Relaxed crystal structures

BeAl2O4 (P21/m), relaxed in r2SCAN:
{"group": "P2_1/m", "cell": {"a": 7.512, "b": 2.932, "c": 7.466, "beta": 118.82}, "sites": [["Be", "2e", 0.178, 0.25, 0.7699], ["Al", "2e", 0.208, 0.25, 0.3938], ["Al", "2e", 0.5842, 0.25, 0.8365], ["O", "2e", 0.3403, 0.25, 0.0199], ["O", "2e", 0.946, 0.25, 0.2812], ["O", "2e", 0.708, 0.25, 0.6814], ["O", "2e", 0.3245, 0.25, 0.6608]]}

BeAl2O4 (I-42d), relaxed in r2SCAN:
{"group": "I-42d", "cell": {"a": 6.396, "c": 6.386}, "sites": [["Be", "4b", 0, 0, 0.5], ["Al", "8d", 0.1446, 0.25, 0.125], ["O", "16e", 0.2892, 0.4843, 0.1513]]}

BaAl2O4 (Ama2), relaxed in r2SCAN:
{"group": "Ama2", "cell": {"a": 8.825, "b": 8.967, "c": 5.255}, "sites": [["Ba", "4b", 0.25, -0.0019, 0], ["Al", "8c", 0.0545, 0.3354, 0], ["O", "4b", 0.25, 0.3443, 0.0514], ["O", "4a", 0, 0, 0.3436], ["O", "8c", 0.0256, 0.18, 0.8035]]}

SrAl2O4 (P6322), relaxed in r2SCAN:
{"group": "P6_322", "cell": {"a": 5.098, "c": 8.686}, "sites": [["Sr", "2b", 0, 0, 0.25], ["Al", "4f", "1/3", "2/3", 0.0517], ["O", "2c", "1/3", "2/3", 0.25], ["O", "6g", 0.337, 0, 0]]}
